Relaxed structures from a DFT study of the reaction H2O(g) → OH* + H* (dissociative adsorption) at neighbouring atoms of two dimers in one row (bare Si and bare Si) on otherwise H-covered Si(001)-2×1

They can include metastable forms and reference structures, such as a clean host or a free molecule. Learned potentials proposed many of the starting structures, and made any amorphous part.

A slab (H48OSi112), relaxed in r2SCAN+rVV10 with the first 64 atoms held:
161
Lattice="15.3748 0 0 0 15.3748 0 0 0 25" pbc="T T F"
H 1.922 0.789 6
H 5.766 0.789 6
H 9.609 0.789 6
H 13.453 0.789 6
H 1.922 3.055 6
H 5.766 3.055 6
H 9.609 3.055 6
H 13.453 3.055 6
H 1.922 4.633 6
H 5.766 4.633 6
H 9.609 4.633 6
H 13.453 4.633 6
H 1.922 6.899 6
H 5.766 6.899 6
H 9.609 6.899 6
H 13.453 6.899 6
H 1.922 8.476 6
H 5.766 8.476 6
H 9.609 8.476 6
H 13.453 8.476 6
H 1.922 10.742 6
H 5.766 10.742 6
H 9.609 10.742 6
H 13.453 10.742 6
H 1.922 12.32 6
H 5.766 12.32 6
H 9.609 12.32 6
H 13.453 12.32 6
H 1.922 14.586 6
H 5.766 14.586 6
H 9.609 14.586 6
H 13.453 14.586 6
Si 1.922 1.922 6.968
Si 5.766 1.922 6.968
Si 9.609 1.922 6.968
Si 13.453 1.922 6.968
Si 1.922 5.766 6.968
Si 5.766 5.766 6.968
Si 9.609 5.766 6.968
Si 13.453 5.766 6.968
Si 1.922 9.609 6.968
Si 5.766 9.609 6.968
Si 9.609 9.609 6.968
Si 13.453 9.609 6.968
Si 1.922 13.453 6.968
Si 5.766 13.453 6.968
Si 9.609 13.453 6.968
Si 13.453 13.453 6.968
Si 0 1.922 8.327
Si 3.844 1.922 8.327
Si 7.687 1.922 8.327
Si 11.531 1.922 8.327
Si 0 5.766 8.327
Si 3.844 5.766 8.327
Si 7.687 5.766 8.327
Si 11.531 5.766 8.327
Si 0 9.609 8.327
Si 3.844 9.609 8.327
Si 7.687 9.609 8.327
Si 11.531 9.609 8.327
Si 0 13.453 8.327
Si 3.844 13.453 8.327
Si 7.687 13.453 8.327
Si 11.531 13.453 8.327
Si 7.656 -0.001 9.69
Si 15.337 -0.001 9.688
Si 3.872 3.844 9.684
Si 7.651 3.845 9.686
Si 11.551 3.849 9.695
Si 15.336 3.843 9.685
Si 3.876 7.685 9.681
Si 7.657 7.685 9.679
Si 11.576 7.679 9.676
Si 15.344 7.687 9.683
Si 3.874 11.535 9.677
Si 7.656 11.533 9.68
Si 11.577 11.538 9.673
Si 15.344 11.532 9.684
Si 3.883 15.371 9.692
Si 11.553 15.372 9.694
Si 9.62 7.68 10.937
Si 9.625 11.564 10.931
Si 1.916 3.84 10.958
Si 9.592 3.85 10.982
Si 1.924 7.689 10.957
Si 1.924 11.534 10.956
Si 1.921 15.372 10.957
Si 9.6 15.36 10.981
Si 5.762 3.834 11.126
Si 13.447 3.84 11.131
Si 5.767 7.688 11.116
Si 13.457 7.689 11.126
Si 5.758 11.549 11.111
Si 13.458 11.537 11.125
Si 5.775 15.358 11.143
Si 13.445 15.367 11.133
Si 9.667 9.625 12.192
Si 1.917 1.918 12.275
Si 9.6 1.917 12.285
Si 1.913 5.765 12.269
Si 9.597 5.789 12.303
Si 1.933 9.611 12.272
Si 9.576 13.437 12.315
Si 1.92 13.452 12.277
Si 5.765 1.915 12.532
Si 13.444 1.916 12.533
Si 5.748 5.764 12.517
Si 13.454 5.767 12.528
Si 5.773 9.623 12.486
Si 13.463 9.614 12.522
Si 13.431 13.446 12.544
Si 5.796 13.437 12.562
Si 7.846 9.759 13.617
Si 11.429 9.652 13.745
Si 0.104 1.917 13.769
Si 3.731 1.916 13.767
Si 7.79 1.89 13.781
Si 11.413 1.906 13.778
Si 7.749 5.746 13.811
Si 0.109 5.766 13.773
Si 3.725 5.759 13.761
Si 11.425 5.761 13.781
Si 0.119 9.613 13.764
Si 3.755 9.62 13.758
Si 0.102 13.449 13.767
Si 11.396 13.421 13.792
Si 3.74 13.45 13.762
Si 7.802 13.318 13.863
Si 8.451 7.796 14.723
Si 10.837 7.72 14.946
Si 0.714 3.839 14.988
Si 3.122 3.838 14.985
Si 8.409 3.815 15.009
Si 10.817 3.835 14.996
Si 0.726 7.692 14.985
Si 3.137 7.693 14.968
Si 0.723 11.532 14.988
Si 3.131 11.534 14.986
Si 10.71 11.51 15.009
Si 8.383 15.321 14.997
Si 0.716 15.369 14.988
Si 3.124 15.368 14.987
Si 10.795 15.355 14.994
Si 8.286 11.422 15.27
H 11.386 11.481 16.343
H 3.659 -0.001 16.381
H 7.874 0.01 16.401
H 11.333 0 16.388
H 0.182 3.843 16.384
H 3.661 3.849 16.379
H 7.878 3.827 16.405
H 11.344 3.845 16.393
H 0.206 7.694 16.385
H 3.686 7.686 16.363
H 11.222 7.738 16.389
H 7.812 9.327 16.437
H 0.188 11.522 16.382
H 3.669 11.526 16.379
H 0.182 15.373 16.382
O 7.817 8.308 16.459
H 6.914 8.025 16.667
